Relaxed crystal structures

Sc3MgC4 (Immm), relaxed in r2SCAN:
{"group": "Immm", "cell": {"a": 3.394, "b": 4.606, "c": 12.4}, "sites": [["Sc", "2a", 0, 0, 0], ["Sc", "4j", 0.5, 0, 0.3105], ["Mg", "2c", 0.5, 0.5, 0], ["C", "8l", 0, 0.3463, 0.3682]]}

Sc3MgC4 (Immm), relaxed in r2SCAN:
{"group": "Immm", "cell": {"a": 4.626, "b": 4.684, "c": 10.466}, "sites": [["Sc", "2a", 0, 0, 0], ["Sc", "4j", 0.5, 0, 0.2615], ["Mg", "2c", 0.5, 0.5, 0], ["C", "4i", 0, 0, 0.2303], ["C", "4j", 0.5, 0, 0.0603]]}

Zr8C4N3 (R-3m), relaxed in r2SCAN:
{"group": "R-3m", "cell": {"a": 6.595, "c": 16.115}, "sites": [["Zr", "18h", 0.1709, 0.8291, 0.0852], ["Zr", "6c", 0, 0, 0.2483], ["C", "3b", 0, 0, 0.5], ["C", "9d", 0.5, 0, 0.5], ["N", "9e", 0.5, 0, 0]]}

Zr8C4N3 (C2/m), relaxed in PBEsol:
{"group": "C2/m", "cell": {"a": 9.232, "b": 9.24, "c": 6.529, "beta": 134.92}, "sites": [["Zr", "4g", 0, 0.2441, 0], ["Zr", "4h", 0, 0.2513, 0.5], ["Zr", "4i", 0.2431, 0, 0.4865], ["Zr", "4i", 0.2441, 0, 0.9988], ["C", "2a", 0, 0, 0], ["C", "2d", 0, 0.5, 0.5], ["C", "4e", 0.25, 0.25, 0], ["N", "2c", 0, 0, 0.5], ["N", "4f", 0.25, 0.25, 0.5]]}
